Relaxed point defects in OsIrTeSSbSe (Pc)

Each is one defect in a periodic cell, named by the atoms that it adds and removes. Nearby atoms may have rearranged, and its site needn't be the most stable one. Unless it was free, the lattice is the bulk crystal's, which may come from another functional.

One interstitial Te atom (Ir8Os8S8Sb8Se8Te9, charge +4), loosely relaxed in r2SCAN+rVV10:
49
Lattice="-5.9835 -6.1177 6.1243 5.9835 -6.1177 -6.1243 6.2961 -6.1177 6.1247" pbc="T T T"
Se 6.737 -8.33 -3.811
S 3.667 -9.866 -2.334
Sb 5.232 -6.846 -2.264
S 3.649 -3.799 -2.327
Se 7.145 -9.581 -0.984
Se 0.681 -9.929 -0.675
Te 2.288 -6.92 -0.697
Os 2.996 -10.533 -0.114
Os 2.99 -4.473 -0.068
Os 9.23 -10.55 -0.048
Ir 6.067 -7.598 0.065
Sb 5.501 -10.971 0.187
Ir -0.087 -7.7 0.216
S 3.766 -8.333 0.749
Sb 11.457 -11.432 0.798
S 4.7 -12.501 1.863
Te 2.14 -11.364 2.266
Te 8.531 -11.415 2.295
Se 6.898 -8.415 2.336
Te 2.316 -5.214 2.319
Se 6.97 -14.561 2.387
Se 0.764 -8.339 2.421
Os 3.165 -13.812 2.963
Os 9.256 -13.829 3.023
Ir 6.125 -10.768 2.997
Os 3.06 -7.591 3.005
Ir -0.035 -4.45 3.129
Ir -0.106 -10.574 3.161
Te 3.845 -9.877 3.832
Sb 5.386 -6.871 3.836
Sb -0.787 -6.857 3.851
Sb 5.567 -13.163 4.058
Te 2.469 -12.926 5.436
Se 6.961 -9.966 5.357
Te -3.766 -6.893 5.374
Te 2.421 -6.845 5.419
Se 0.807 -9.838 5.452
Os 3.139 -10.545 6.2
Ir 6.178 -7.69 6.17
Ir -0.016 -7.614 6.295
S -2.327 -8.509 6.766
S 3.947 -14.516 6.926
Sb -0.682 -11.367 6.929
Sb 5.452 -11.393 6.949
S 3.914 -8.371 6.905
Te 2.482 -11.419 8.532
Os 3.231 -13.867 9.161
Ir 0.14 -10.619 9.274
S -2.066 -9.906 9.905

One interstitial Te atom (Ir8Os8S8Sb8Se8Te9, charge +6), loosely relaxed in r2SCAN+rVV10:
49
Lattice="-5.9835 -6.1177 6.1243 5.9835 -6.1177 -6.1243 6.2961 -6.1177 6.1247" pbc="T T T"
Sb 5.338 -6.976 -2.378
S 3.652 -3.954 -2.298
Se 6.889 -9.948 -0.783
Te 2.332 -6.889 -0.836
Se 0.754 -3.859 -0.76
Os 9.195 -10.648 -0.133
Os 3.066 -4.521 -0.091
Os 3.033 -10.545 -0.017
Ir 6.165 -7.699 -0.026
S 4.047 -8.339 0.611
Sb 11.467 -11.509 0.71
Sb 5.399 -11.389 0.811
Te 1.671 -8.998 1.587
Te 8.512 -11.453 2.252
Se 6.982 -8.416 2.297
Te 2.39 -5.347 2.309
Se 0.85 -2.335 2.252
Te 2.492 -11.624 2.367
Se -0.647 -8.288 2.425
Os 3.19 -13.958 2.956
Os 9.301 -13.869 2.957
Ir 0.001 -10.632 3.046
Os 3.287 -7.787 3.013
Ir 6.188 -10.658 3.127
Ir 0.017 -4.486 3.084
S 3.903 -3.888 3.719
S -2.264 -3.775 3.722
Sb 5.481 -13.067 3.759
S 3.984 -9.959 3.822
Sb 5.545 -6.902 3.806
Sb -0.805 -6.566 4.176
Se 6.942 -16.154 5.23
Te 2.477 -13.025 5.308
Se 0.9 -9.923 5.318
Te -3.673 -6.979 5.395
Te 2.494 -6.995 5.356
Os 3.251 -10.609 6.012
Ir 6.256 -7.743 6.141
Ir 6.189 -13.869 6.151
Ir 0.099 -7.716 6.203
S 3.809 -14.623 6.635
Sb -0.59 -11.438 6.787
S -2.129 -8.486 6.849
S 3.995 -8.444 6.821
Sb 5.531 -11.422 6.852
Te 2.562 -11.429 8.382
Se 1.009 -8.435 8.413
Os 3.333 -13.91 9.075
Ir 0.192 -10.674 9.133

One interstitial Te atom (Ir8Os8S8Sb8Se8Te9, charge +3, atomic moments summing to 0.8 μB), loosely relaxed in r2SCAN+rVV10:
49
Lattice="-5.9835 -6.1177 6.1243 5.9835 -6.1177 -6.1243 6.2961 -6.1177 6.1247" pbc="T T T"
Se 6.714 -8.339 -3.812
S 3.688 -9.866 -2.326
Sb 5.243 -6.844 -2.267
S 3.678 -3.785 -2.345
Se 7.046 -9.705 -0.923
Te 2.274 -6.932 -0.72
Os 3.002 -10.522 -0.122
Os 9.212 -10.545 -0.059
Os 2.995 -4.496 -0.078
Ir 6.068 -7.61 0.065
Ir -0.083 -7.694 0.17
Sb 5.44 -10.925 0.541
S 3.761 -8.322 0.749
Sb 11.457 -11.408 0.783
S 4.68 -12.852 1.749
Te 2.179 -11.377 2.253
Te 8.542 -11.392 2.304
Se 6.927 -8.347 2.341
Te 2.313 -5.222 2.313
Se 6.98 -14.528 2.408
Se 0.755 -8.331 2.405
Os 3.099 -13.858 2.974
Os 9.272 -13.829 3.021
Os 3.061 -7.591 2.996
Ir -0.077 -10.581 3.141
Ir 6.211 -10.623 3.079
Ir -0.028 -4.454 3.116
Te 3.869 -9.874 3.825
Sb 5.383 -6.846 3.834
Sb -0.766 -6.831 3.877
Sb 5.536 -12.999 4.036
Te -3.772 -6.857 5.349
Se 6.969 -16.036 5.428
Te 2.453 -12.957 5.431
Se 0.828 -9.876 5.427
Se 6.971 -9.943 5.391
Te 2.418 -6.848 5.41
Os 3.143 -10.564 6.182
Ir 6.181 -7.668 6.167
Ir 0.03 -7.668 6.251
S -2.393 -8.551 6.72
S 3.955 -14.51 6.904
Sb -0.672 -11.376 6.923
S 3.916 -8.372 6.897
Sb 5.455 -11.399 6.953
Te 2.487 -11.393 8.525
Os 3.25 -13.832 9.156
Ir 0.132 -10.593 9.265
S -2.09 -9.896 9.908

One interstitial Te atom (Ir8Os8S8Sb8Se8Te9, charge +5, atomic moments summing to 0.8 μB), loosely relaxed in r2SCAN+rVV10:
49
Lattice="-5.9835 -6.1177 6.1243 5.9835 -6.1177 -6.1243 6.2961 -6.1177 6.1247" pbc="T T T"
Sb 5.332 -6.982 -2.369
S 3.654 -3.958 -2.279
Se 6.89 -9.949 -0.783
Te 2.327 -6.891 -0.833
Se 0.748 -3.859 -0.761
Os 9.197 -10.644 -0.129
Os 3.062 -4.525 -0.088
Os 3.04 -10.529 -0.011
Ir 6.158 -7.698 -0.025
S 4.043 -8.333 0.62
Sb 11.476 -11.504 0.711
Sb 5.398 -11.392 0.801
Te 1.652 -8.987 1.637
Te 8.518 -11.453 2.255
Se 6.973 -8.418 2.294
Te 2.395 -5.357 2.311
Se 0.851 -2.338 2.259
Te 2.48 -11.626 2.361
Se -0.706 -8.336 2.39
Os 3.192 -13.962 2.95
Os 9.302 -13.87 2.96
Os 3.305 -7.776 3
Ir 0.013 -10.675 3.06
Ir 6.189 -10.658 3.12
Ir 0.025 -4.495 3.085
Sb 5.479 -13.063 3.749
S 3.912 -3.883 3.72
S -2.259 -3.779 3.735
S 3.987 -9.956 3.818
Sb 5.548 -6.896 3.818
Sb -0.796 -6.602 4.14
Se 6.957 -16.142 5.232
Te 2.467 -13.014 5.297
Se 0.906 -9.925 5.318
Te 2.499 -6.994 5.346
Te -3.672 -6.967 5.399
Os 3.256 -10.603 6.019
Ir 6.194 -13.857 6.12
Ir 6.267 -7.74 6.148
Ir 0.109 -7.714 6.192
S 3.802 -14.606 6.615
Sb -0.59 -11.433 6.8
S 4.001 -8.439 6.817
Sb 5.534 -11.43 6.853
S -2.125 -8.485 6.853
Te 2.561 -11.428 8.386
Se 1.011 -8.431 8.403
Os 3.3 -13.888 9.094
Ir 0.203 -10.67 9.139

One interstitial Se atom (Ir8Os8S8Sb8Se9Te8, charge +2), loosely relaxed in r2SCAN+rVV10:
49
Lattice="-5.9835 -6.1177 6.1243 5.9835 -6.1177 -6.1243 6.2961 -6.1177 6.1247" pbc="T T T"
Se 6.796 -8.413 -3.805
Sb 5.309 -6.933 -2.288
Te 2.188 -6.75 -0.926
Se 6.9 -9.952 -0.741
Se 0.721 -3.812 -0.734
Os 3.017 -10.655 -0.064
Os 9.209 -10.611 -0.07
Os 3.074 -4.468 -0.078
Ir 6.273 -7.64 0.006
S 2.53 -8.514 0.734
Sb 5.376 -11.506 0.785
Sb 11.491 -11.439 0.784
Se 4.641 -8.739 1.22
Te 2.365 -11.481 2.339
Te 8.54 -11.404 2.291
Te 2.372 -5.292 2.303
Se 7.073 -8.387 2.389
Se 0.602 -8.359 2.452
Os 3.165 -13.892 2.979
Os 9.297 -13.858 2.98
Os 3.07 -7.758 2.978
Ir 0.009 -10.652 3.126
Ir 6.19 -10.684 3.125
Ir 0.028 -4.517 3.126
Sb 5.448 -13.071 3.784
S -2.23 -9.912 3.789
S -2.251 -3.797 3.79
S 3.893 -3.84 3.765
S 3.882 -9.982 3.855
Sb 5.437 -6.922 3.851
Sb -0.751 -6.827 3.922
Se 6.933 -16.109 5.314
Te 2.566 -13.012 5.348
Se 0.899 -9.94 5.384
Te -3.686 -6.965 5.393
Te 2.467 -6.918 5.4
Os 3.239 -10.594 6.072
Ir 6.174 -13.793 6.154
Ir 0.118 -7.716 6.189
Ir 6.225 -7.703 6.186
S 3.981 -14.537 6.848
Sb -0.603 -11.433 6.844
Sb 5.514 -11.414 6.903
S -2.143 -8.446 6.857
S 3.985 -8.425 6.853
Se 0.987 -8.445 8.426
Te 2.545 -11.417 8.451
Os 3.323 -13.847 9.161
Ir 0.15 -10.685 9.208

One interstitial Se atom (Ir8Os8S8Sb8Se9Te8, charge +4), loosely relaxed in r2SCAN+rVV10:
49
Lattice="-5.9835 -6.1177 6.1243 5.9835 -6.1177 -6.1243 6.2961 -6.1177 6.1247" pbc="T T T"
Se 6.76 -8.415 -3.819
S 9.801 -9.88 -2.352
Sb 5.252 -6.926 -2.341
S 3.761 -3.835 -2.297
Se 6.741 -9.976 -0.84
Te 2.232 -6.884 -0.802
Os 2.982 -10.622 -0.105
Os 3.026 -4.471 -0.076
Ir 6.003 -7.705 0.013
Os 9.086 -10.453 0.063
S 3.581 -8.461 0.52
Sb 5.273 -11.471 0.737
Sb 5.311 -5.296 0.753
Se 7.735 -8.993 1.712
Te 2.317 -11.442 2.282
Se 0.761 -8.397 2.321
Te 2.336 -5.292 2.293
Te 8.537 -11.57 2.392
Se 5.412 -8.362 2.372
Os 3.089 -13.857 2.986
Os 9.256 -13.929 2.971
Os 3.088 -7.747 2.993
Ir 6.103 -10.673 3.094
Ir -0.011 -10.646 3.137
Ir -0.018 -4.541 3.064
S -2.3 -3.857 3.747
Sb 5.406 -13.071 3.791
Sb -0.712 -6.887 3.84
S 3.754 -10.05 3.869
Sb 5.293 -6.625 4.124
Te 2.419 -13.006 5.329
Se 6.981 -9.9 5.348
Te -3.715 -6.981 5.349
Se 6.968 -16.041 5.371
Se 0.83 -9.95 5.383
Te 2.402 -6.931 5.421
Ir 6.228 -13.789 6.137
Os 3.145 -10.621 6.058
Ir 0.062 -7.708 6.168
Ir 6.187 -7.682 6.216
S 4.101 -14.427 6.792
Sb 5.477 -11.402 6.844
S -2.209 -8.421 6.83
Sb 5.471 -17.483 6.941
S 3.941 -8.455 6.874
Te 2.476 -11.472 8.447
Se 0.934 -8.43 8.413
Os 3.353 -13.919 9.087
Ir 0.118 -10.601 9.24

One interstitial Se atom (Ir8Os8S8Sb8Se9Te8, charge -2), loosely relaxed in r2SCAN+rVV10:
49
Lattice="-5.9835 -6.1177 6.1243 5.9835 -6.1177 -6.1243 6.2961 -6.1177 6.1247" pbc="T T T"
Se 6.763 -8.398 -3.835
Sb 5.252 -6.865 -2.374
S 3.682 -9.902 -2.306
Te 2.126 -6.763 -0.949
Se 6.798 -9.846 -0.754
Os 2.933 -10.751 -0.2
Os 9.173 -10.51 -0.104
Ir 6.208 -7.496 -0.06
Os 3.064 -4.371 -0.118
Sb 5.312 -11.451 0.72
Sb 11.435 -11.397 0.718
Se 3.997 -7.396 0.731
S 3.642 -9.366 1.382
Te 2.22 -11.578 2.243
Te 8.463 -11.413 2.222
Se 0.729 -8.357 2.31
Se 6.929 -8.376 2.258
Te 2.281 -5.243 2.293
Os 9.258 -13.858 2.936
Os 3.159 -13.901 2.952
Ir -0.065 -10.602 3.048
Ir 6.13 -10.63 3.087
Os 3.043 -7.719 3.09
Ir -0.055 -4.479 3.108
S 3.878 -15.992 3.796
Sb 5.411 -13.011 3.772
S -2.263 -9.873 3.771
Sb -0.776 -6.863 3.81
Sb 5.393 -6.877 3.814
S 3.962 -9.858 4.009
Se 0.969 -9.818 5.242
Se 6.967 -16.051 5.329
Te 2.536 -12.941 5.298
Te -3.788 -6.963 5.256
Se 7.002 -9.889 5.352
Te 2.386 -6.804 5.383
Ir 6.208 -13.793 6.137
Os 3.256 -10.536 6.08
Ir 0.057 -7.665 6.132
Ir 6.162 -7.687 6.15
S 3.981 -14.499 6.835
Sb -0.531 -11.183 6.774
S -2.193 -8.401 6.83
Sb 5.508 -11.404 6.888
S 3.967 -8.401 6.895
Te 2.484 -11.432 8.392
Se 0.946 -8.387 8.394
Os 3.272 -13.879 9.071
Ir 0.121 -10.607 9.196

One interstitial S atom (Ir8Os8S9Sb8Se8Te8, charge +2), loosely relaxed in r2SCAN+rVV10:
49
Lattice="-5.9835 -6.1177 6.1243 5.9835 -6.1177 -6.1243 6.2961 -6.1177 6.1247" pbc="T T T"
Se 6.737 -8.378 -3.82
S 3.704 -3.782 -2.373
Sb 5.245 -6.898 -2.295
Te 2.129 -6.762 -0.913
Se 6.822 -9.887 -0.757
Os 2.881 -10.68 -0.112
Os 9.14 -10.578 -0.097
Os 3.017 -4.465 -0.103
Ir 6.227 -7.562 0.017
Sb 5.273 -11.391 0.739
S 2.796 -8.548 0.685
Sb 11.423 -11.408 0.763
S 4.672 -8.438 1.319
Te 2.296 -11.461 2.297
Te 8.475 -11.383 2.268
Te 2.32 -5.258 2.271
Se 7.03 -8.363 2.388
Se 0.599 -8.344 2.361
Os 3.111 -13.861 2.949
Os 3.055 -7.738 2.913
Os 9.236 -13.837 2.977
Ir -0.039 -10.625 3.102
Ir 6.13 -10.64 3.094
Ir -0.031 -4.489 3.097
S 3.834 -3.801 3.738
Sb 5.392 -13.028 3.752
S 3.843 -9.956 3.793
S -2.324 -3.797 3.77
Sb 5.41 -6.862 3.861
Sb -0.778 -6.817 3.866
Se 6.87 -16.067 5.317
Te 2.515 -12.975 5.309
Se 0.859 -9.879 5.344
Se 6.965 -9.91 5.367
Te -3.728 -6.973 5.357
Te 2.412 -6.876 5.374
Os 3.19 -10.554 6.035
Ir 6.132 -13.765 6.119
Ir 6.17 -7.678 6.17
Ir 0.061 -7.649 6.151
S 3.926 -14.502 6.812
Sb -0.635 -11.35 6.817
S -2.197 -8.409 6.827
S 3.93 -8.39 6.834
Sb 5.461 -11.388 6.872
Te 2.495 -11.389 8.414
Se 0.925 -8.395 8.396
Os 3.289 -13.839 9.123
Ir 0.099 -10.634 9.189

One interstitial S atom (Ir8Os8S9Sb8Se8Te8, charge +4), loosely relaxed in r2SCAN+rVV10:
49
Lattice="-5.9835 -6.1177 6.1243 5.9835 -6.1177 -6.1243 6.2961 -6.1177 6.1247" pbc="T T T"
S 3.669 -3.801 -2.397
Sb 5.231 -6.931 -2.346
Se 6.829 -9.933 -0.805
Te 2.267 -6.93 -0.795
Se 0.78 -3.827 -0.742
Os 3.011 -10.599 -0.135
Os 9.169 -10.576 -0.14
Os 3.052 -4.492 -0.105
Ir 6.036 -7.711 0.008
Sb 5.321 -11.396 0.72
Sb 11.452 -11.403 0.665
S 3.756 -8.441 0.665
Sb 5.275 -5.404 0.796
Te 2.192 -11.618 2.057
Te 8.555 -11.445 2.243
Se 6.936 -8.409 2.245
Se 0.669 -8.337 2.218
Te 2.345 -5.284 2.298
Se 0.746 -2.303 2.27
Os 3.091 -13.873 2.928
Os 9.254 -13.873 2.948
Ir -0.101 -10.663 3.024
Ir 6.252 -10.675 3.031
Os 3.075 -7.826 3.027
Ir -0.035 -4.527 3.071
Sb 5.402 -13.036 3.733
S -2.275 -3.804 3.726
S 3.871 -3.791 3.733
S 2.589 -9.914 3.772
Sb -0.766 -6.891 3.804
Sb 5.449 -6.859 3.799
S 4.61 -9.647 4.121
Se 6.985 -16.027 5.309
Te 2.411 -13.055 5.314
Te -3.708 -6.949 5.287
Se 0.61 -9.937 5.415
Te 2.409 -6.887 5.382
Os 3.17 -10.53 5.935
Ir 6.177 -13.784 6.089
Ir 0.039 -7.681 6.143
Ir 6.22 -7.67 6.13
S 3.929 -14.521 6.76
S -2.2 -8.409 6.791
S 3.933 -8.354 6.847
Sb 5.489 -11.43 6.862
Te 2.511 -11.415 8.391
Se 0.925 -8.399 8.392
Os 3.26 -13.871 9.043
Ir 0.149 -10.634 9.177

One interstitial S atom (Ir8Os8S9Sb8Se8Te8, charge -2), loosely relaxed in r2SCAN+rVV10:
49
Lattice="-5.9835 -6.1177 6.1243 5.9835 -6.1177 -6.1243 6.2961 -6.1177 6.1247" pbc="T T T"
Sb 5.254 -6.866 -2.382
S 3.687 -9.903 -2.31
Te 2.196 -6.791 -0.889
Se 6.794 -9.848 -0.753
Os 2.944 -10.733 -0.185
Os 9.169 -10.522 -0.096
Ir 6.159 -7.491 -0.057
Os 3.052 -4.378 -0.125
Sb 5.307 -11.444 0.725
Sb 11.439 -11.397 0.714
S 4.058 -7.439 0.706
S 3.659 -9.257 1.309
Te 8.468 -11.404 2.243
Se 6.928 -14.501 2.28
Te 2.232 -11.561 2.254
Se 0.73 -8.362 2.315
Se 6.926 -8.375 2.258
Te 2.297 -5.264 2.285
Se 0.78 -2.285 2.286
Os 9.257 -13.849 2.95
Os 3.155 -13.898 2.954
Ir -0.066 -10.605 3.05
Ir 6.123 -10.628 3.087
Os 3.041 -7.72 3.086
Ir -0.046 -4.488 3.104
S 3.872 -15.994 3.792
Sb 5.413 -13.01 3.785
S -2.268 -9.867 3.766
Sb -0.771 -6.866 3.812
Sb 5.389 -6.883 3.803
S 3.938 -9.868 3.977
Se 6.972 -16.046 5.331
Te 2.518 -12.947 5.299
Se 0.944 -9.834 5.262
Te -3.789 -6.953 5.262
Se 6.993 -9.897 5.35
Te 2.391 -6.812 5.38
Ir 6.226 -13.791 6.143
Os 3.245 -10.538 6.065
Ir 0.061 -7.663 6.137
Ir 6.158 -7.686 6.145
S 3.991 -14.503 6.841
Sb -0.568 -11.204 6.789
S -2.195 -8.399 6.832
Sb 5.502 -11.404 6.885
S 3.958 -8.399 6.886
Te 2.479 -11.43 8.385
Os 3.273 -13.871 9.074
Ir 0.118 -10.609 9.197

Ir in place of one Sb atom (Ir9Os8S8Sb7Se8Te8, charge +2, atomic moments summing to 1.9 μB), loosely relaxed in r2SCAN+rVV10:
48
Lattice="-5.9835 -6.1177 6.1243 5.9835 -6.1177 -6.1243 6.2961 -6.1177 6.1247" pbc="T T T"
Sb 5.242 -6.907 -2.342
S 3.694 -3.801 -2.346
Te 2.266 -6.901 -0.754
Se 6.817 -9.931 -0.749
Os 3.015 -10.581 -0.065
Os 9.15 -10.576 -0.059
Os 3.018 -4.46 -0.06
Ir 6.028 -7.684 0.036
Sb 5.318 -11.422 0.748
S 3.774 -8.422 0.684
Sb 5.304 -5.309 0.74
Te 2.346 -11.404 2.307
Te 8.482 -11.408 2.318
Se 0.811 -8.375 2.321
Te 2.35 -5.264 2.314
Se 0.749 -2.276 2.267
Se 6.826 -8.356 2.355
Os 3.096 -13.851 2.989
Os 9.236 -13.868 3.001
Os 3.261 -7.719 3.007
Ir -0.007 -10.64 3.099
Ir 6.108 -10.646 3.108
Ir -0.03 -4.529 3.096
Ir 5.486 -6.987 3.736
Sb 5.4 -13.061 3.809
S 3.876 -9.951 3.807
Sb -0.741 -6.911 3.813
S -2.293 -3.814 3.774
S 3.819 -3.799 3.792
Se 6.99 -16.033 5.373
Te 2.418 -13.032 5.373
Se 0.833 -9.934 5.372
Se 6.987 -9.937 5.375
Te -3.724 -6.896 5.369
Te 2.461 -6.897 5.396
Os 3.163 -10.582 6.056
Ir 6.148 -7.675 6.085
Ir 6.212 -13.789 6.168
Ir 0.058 -7.689 6.152
S 3.915 -14.516 6.842
S -2.212 -8.402 6.828
S 3.912 -8.417 6.839
Sb 5.47 -17.509 6.852
Sb 5.466 -11.411 6.872
Te 2.5 -11.417 8.43
Se 0.913 -8.441 8.435
Os 3.231 -13.844 9.129
Ir 0.108 -10.714 9.247

Ir in place of one Sb atom (Ir9Os8S8Sb7Se8Te8, charge +4), loosely relaxed in r2SCAN+rVV10:
48
Lattice="-5.9835 -6.1177 6.1243 5.9835 -6.1177 -6.1243 6.2961 -6.1177 6.1247" pbc="T T T"
Sb 5.25 -6.92 -2.36
S 3.713 -3.811 -2.354
Se 6.822 -9.942 -0.758
Te 2.275 -6.912 -0.765
Os 3.029 -10.582 -0.092
Os 9.154 -10.574 -0.072
Os 3.026 -4.463 -0.072
Ir 6.035 -7.7 0.041
Sb 5.333 -11.45 0.744
Sb 11.453 -11.402 0.73
S 3.777 -8.436 0.666
Sb 5.311 -5.311 0.711
Se 0.753 -2.288 2.242
Te 2.358 -11.417 2.294
Te 8.495 -11.42 2.31
Se 0.832 -8.389 2.312
Se 6.872 -8.395 2.327
Te 2.365 -5.271 2.306
Os 3.109 -13.878 2.979
Os 9.246 -13.887 2.982
Os 3.317 -7.72 3
Ir 0.008 -10.653 3.094
Ir 6.121 -10.659 3.098
Ir -0.015 -4.542 3.088
Ir 5.521 -7.026 3.672
Sb 5.409 -13.089 3.793
S 3.889 -9.974 3.798
Sb -0.727 -6.921 3.8
S -2.272 -3.828 3.759
S 3.833 -3.808 3.797
Se 7.011 -16.054 5.362
Te 2.428 -13.047 5.361
Se 0.853 -9.946 5.36
Se 6.996 -9.948 5.366
Te -3.704 -6.907 5.355
Te 2.465 -6.897 5.389
Os 3.182 -10.588 6.04
Ir 6.133 -7.671 6.027
Ir 0.065 -7.709 6.14
Ir 6.225 -13.824 6.157
S 3.928 -14.528 6.84
S -2.201 -8.412 6.815
S 3.921 -8.433 6.818
Sb 5.486 -11.429 6.861
Te 2.524 -11.427 8.418
Se 0.924 -8.465 8.417
Os 3.238 -13.862 9.117
Ir 0.108 -10.765 9.27

Ir in place of one Sb atom (Ir9Os8S8Sb7Se8Te8, charge +3, atomic moments summing to 1 μB), loosely relaxed in r2SCAN+rVV10:
48
Lattice="-5.9835 -6.1177 6.1243 5.9835 -6.1177 -6.1243 6.2961 -6.1177 6.1247" pbc="T T T"
S 9.805 -9.907 -2.325
Sb 5.24 -6.904 -2.346
S 3.699 -3.799 -2.341
Te 2.259 -6.904 -0.76
Se 6.811 -9.93 -0.748
Os 3.016 -10.578 -0.064
Os 9.148 -10.559 -0.064
Os 3.016 -4.461 -0.064
Ir 6.013 -7.689 0.046
Sb 5.319 -11.431 0.748
Sb 11.448 -11.392 0.731
S 3.759 -8.425 0.683
Sb 5.304 -5.304 0.735
Te 2.34 -11.401 2.311
Te 8.481 -11.403 2.318
Se 0.816 -8.371 2.324
Se 6.849 -8.351 2.348
Te 2.349 -5.26 2.312
Se 0.744 -2.271 2.259
Os 3.099 -13.858 2.995
Os 9.238 -13.869 2.988
Os 3.294 -7.707 3.014
Ir -0.011 -10.635 3.102
Ir 6.109 -10.645 3.108
Ir -0.031 -4.523 3.095
Ir 5.502 -6.99 3.715
Sb 5.4 -13.071 3.803
S 3.878 -9.962 3.805
Sb -0.74 -6.904 3.81
S -2.289 -3.809 3.779
Se 6.991 -16.041 5.379
Te 2.41 -13.038 5.381
Se 0.842 -9.939 5.369
Se 6.984 -9.935 5.373
Te -3.721 -6.897 5.381
Te 2.457 -6.882 5.399
Os 3.169 -10.583 6.061
Ir 0.057 -7.699 6.145
Ir 6.128 -7.675 6.069
Ir 6.208 -13.8 6.166
S -2.21 -8.406 6.83
S 3.914 -8.424 6.837
S 3.914 -14.511 6.853
Sb 5.476 -11.416 6.872
Te 2.509 -11.408 8.436
Se 0.913 -8.447 8.425
Os 3.218 -13.846 9.138
Ir 0.095 -10.727 9.259

Ir in place of one Sb atom (Ir9Os8S8Sb7Se8Te8, charge +1, atomic moments summing to 1 μB), loosely relaxed in r2SCAN+rVV10:
48
Lattice="-5.9835 -6.1177 6.1243 5.9835 -6.1177 -6.1243 6.2961 -6.1177 6.1247" pbc="T T T"
Sb 5.244 -6.912 -2.33
S 3.695 -3.805 -2.347
Te 2.267 -6.905 -0.757
Se 6.818 -9.928 -0.748
Os 3.018 -10.583 -0.062
Os 9.153 -10.58 -0.065
Os 3.016 -4.463 -0.061
Ir 6.026 -7.681 0.045
Sb 5.32 -11.419 0.747
Sb 11.454 -11.414 0.718
S 3.773 -8.42 0.695
Sb 5.302 -5.309 0.75
Te 2.348 -11.404 2.309
Te 8.483 -11.408 2.313
Se 0.798 -8.383 2.32
Te 2.355 -5.279 2.315
Se 0.751 -2.275 2.276
Se 6.817 -8.319 2.383
Os 9.238 -13.866 2.995
Os 3.096 -13.85 2.994
Os 3.213 -7.726 2.993
Ir -0.011 -10.645 3.091
Ir 6.109 -10.645 3.11
Ir -0.025 -4.53 3.096
Ir 5.471 -6.947 3.737
Sb 5.402 -13.056 3.807
S 3.876 -9.942 3.795
Sb -0.738 -6.913 3.807
S -2.29 -3.812 3.772
S 3.824 -3.798 3.785
Se 6.989 -16.038 5.378
Te 2.417 -13.033 5.379
Se 0.833 -9.937 5.37
Se 6.986 -9.939 5.371
Te -3.73 -6.902 5.369
Te 2.461 -6.902 5.375
Os 3.168 -10.585 6.06
Ir 0.062 -7.687 6.148
Ir 6.163 -7.693 6.106
Ir 6.209 -13.792 6.165
S 3.915 -14.52 6.844
S -2.212 -8.401 6.829
S 3.925 -8.413 6.836
Sb 5.471 -11.413 6.872
Te 2.503 -11.42 8.431
Se 0.917 -8.431 8.428
Os 3.236 -13.852 9.134
Ir 0.118 -10.696 9.237

Ir in place of one Te atom (Ir9Os8S8Sb8Se8Te7, charge +1), loosely relaxed in r2SCAN+rVV10:
48
Lattice="-5.9835 -6.1177 6.1243 5.9835 -6.1177 -6.1243 6.2961 -6.1177 6.1247" pbc="T T T"
S 3.721 -3.817 -2.357
Sb 5.271 -6.903 -2.34
Se 6.828 -9.952 -0.761
Te 2.278 -6.921 -0.768
Os 9.183 -10.603 -0.069
Os 3.031 -4.478 -0.077
Ir 6.046 -7.7 0.013
Os 2.947 -10.622 0.058
S 3.775 -8.402 0.719
Sb 5.335 -5.307 0.723
Sb 5.328 -11.448 0.763
Sb 11.508 -11.448 0.758
Ir 2.561 -11.375 2.336
Te 8.515 -11.417 2.302
Se 0.774 -8.414 2.278
Se 6.916 -8.421 2.287
Te 2.366 -5.298 2.307
Se 0.758 -2.292 2.273
Os 3.05 -13.709 2.906
Os 9.251 -13.853 2.987
Os 3.083 -7.739 2.971
Ir 0.103 -10.664 3.061
Ir 6.141 -10.665 3.083
Ir 0.006 -4.543 3.088
S 3.811 -10.033 3.709
Sb 5.425 -13.048 3.799
Sb -0.732 -6.929 3.786
Sb 5.396 -6.944 3.786
S -2.266 -3.798 3.767
S 3.88 -3.827 3.78
Se 6.987 -16.06 5.341
Te 2.405 -13.004 5.345
Se 6.977 -9.96 5.346
Se 0.859 -9.932 5.348
Te -3.73 -6.949 5.383
Te 2.436 -6.931 5.364
Ir 6.202 -13.822 6.142
Os 3.172 -10.61 6.059
Ir 0.059 -7.695 6.137
Ir 6.197 -7.721 6.134
S 3.93 -14.534 6.812
S -2.2 -8.405 6.786
S 3.935 -8.415 6.818
Sb 5.48 -11.435 6.863
Te 2.518 -11.423 8.426
Se 0.927 -8.413 8.411
Os 3.26 -13.852 9.101
Ir 0.16 -10.669 9.205

Ir in place of one Te atom (Ir9Os8S8Sb8Se8Te7, charge +3), loosely relaxed in r2SCAN+rVV10:
48
Lattice="-5.9835 -6.1177 6.1243 5.9835 -6.1177 -6.1243 6.2961 -6.1177 6.1247" pbc="T T T"
Sb 5.273 -6.919 -2.342
S 3.677 -3.803 -2.349
Se 6.829 -9.944 -0.758
Te 2.271 -6.925 -0.767
Os 9.178 -10.594 -0.07
Os 3.027 -4.461 -0.086
Ir 6.049 -7.699 0.019
Os 2.947 -10.642 0.086
Sb 11.496 -11.451 0.738
S 3.779 -8.393 0.704
Sb 5.329 -5.32 0.738
Sb 5.339 -11.456 0.756
Te 8.512 -11.431 2.29
Se 0.769 -8.407 2.27
Se 6.918 -8.42 2.289
Te 2.363 -5.28 2.314
Se 0.769 -2.293 2.269
Ir 2.55 -11.33 2.374
Os 3.059 -13.678 2.861
Os 9.252 -13.851 2.986
Ir 0.22 -10.707 3.024
Os 3.086 -7.756 2.971
Ir 6.158 -10.675 3.073
Ir 0 -4.538 3.1
S 3.774 -9.963 3.728
Sb 5.432 -13.053 3.799
Sb -0.732 -6.93 3.794
Sb 5.397 -6.941 3.787
S -2.265 -3.802 3.764
S 3.876 -3.826 3.783
Te 2.408 -13.019 5.345
Se 6.976 -9.97 5.34
Se 0.833 -9.946 5.348
Se 6.992 -16.054 5.352
Te -3.742 -6.948 5.379
Te 2.432 -6.937 5.36
Os 3.176 -10.617 6.041
Ir 6.195 -13.819 6.147
Ir 0.05 -7.71 6.139
Ir 6.185 -7.732 6.141
S 3.928 -14.531 6.813
S -2.186 -8.41 6.79
S 3.935 -8.427 6.812
Sb 5.479 -11.436 6.88
Te 2.515 -11.416 8.432
Se 0.931 -8.418 8.412
Os 3.26 -13.855 9.099
Ir 0.159 -10.666 9.213
